Relaxed structures: Fm-3m Ir(111) on P-3m1 CaMg2Sb2(0001)

3 cells of Ir(111) on 1 of CaMg2Sb2(0001), with [11-2] along [11-20]; the film is strained by −0.9% and −0.9% in the plane and +0.6% along its normal. The learned potential PET-MAD placed the film on the substrate, for up to three pairs of terminations. DFT then relaxed up to 6 Å on each side of the interface, with the rest of the substrate held and the rest of the film rigid, and the same atoms of each slab alone.

The interface (3 Ca, 18 Ir, 6 Mg and 6 Sb atoms), relaxed in r2SCAN+rVV10:
33
Lattice="4.6518 0 0 -2.3259 4.0286 0 0 0 48" pbc="T T F"
Mg 2.323 1.347 7.428
Sb -0.001 2.689 8.023
Ca 0.004 0.002 9.979
Sb 2.326 1.343 11.806
Mg 0 2.686 12.733
Mg 2.326 1.343 14.711
Sb 0 2.686 15.639
Ca 0 0 17.491
Sb 2.326 1.343 19.344
Mg 0 2.686 20.271
Mg 2.326 1.343 22.249
Sb -0.002 2.687 23.183
Ca 2.32 4.026 25.01
Sb 2.329 1.338 26.923
Mg 0.012 2.675 27.375
Ir 0.823 1.181 29.483
Ir 3.075 2.564 29.488
Ir 0.831 3.965 29.539
Ir 0.029 2.568 31.685
Ir 2.359 3.915 31.711
Ir 2.354 1.225 31.759
Ir 3.909 1.234 33.931
Ir 1.579 2.582 33.928
Ir -0.744 3.914 33.927
Ir 0.8 1.224 36.163
Ir 3.126 2.567 36.163
Ir 0.8 3.91 36.163
Ir 2.353 1.222 38.372
Ir 0.027 2.565 38.372
Ir 2.353 3.908 38.372
Ir 3.901 1.221 40.55
Ir 1.575 2.564 40.55
Ir -0.751 3.907 40.55

The slab of P-3m1 CaMg2Sb2(0001) alone (3 Ca, 6 Mg and 6 Sb atoms), relaxed in r2SCAN+rVV10:
15
Lattice="4.6518 0 0 -2.3259 4.0286 0 0 0 33.6" pbc="T T F"
Mg 2.323 1.347 6.736
Sb -0.001 2.689 7.331
Ca 0.004 0.002 9.287
Sb 2.326 1.343 11.114
Mg 0 2.686 12.041
Mg 2.326 1.343 14.019
Sb 0 2.686 14.947
Ca 0 0 16.799
Sb 2.326 1.343 18.652
Mg 0 2.686 19.579
Mg 2.326 1.343 21.557
Sb -0.002 2.685 22.479
Ca 2.324 4.025 24.308
Sb 2.321 1.337 26.269
Mg -0.007 2.681 26.864

The strained slab of Fm-3m Ir(111) alone (18 Ir atoms), relaxed in r2SCAN+rVV10:
18
Lattice="4.6518 0 0 -2.3259 4.0286 0 0 0 25.6" pbc="T T F"
Ir 1.161 0.819 7.293
Ir -1.164 2.162 7.293
Ir 1.161 3.505 7.293
Ir 2.716 0.826 9.473
Ir 0.39 2.169 9.473
Ir -1.936 3.511 9.473
Ir -0.382 0.833 11.683
Ir 1.944 2.176 11.683
Ir -0.382 3.519 11.683
Ir 1.161 0.824 13.921
Ir -1.165 2.166 13.921
Ir 1.161 3.509 13.921
Ir 2.714 0.822 16.13
Ir 0.388 2.165 16.13
Ir -1.938 3.507 16.13
Ir -0.389 0.82 18.308
Ir 1.937 2.163 18.308
Ir -0.389 3.506 18.308
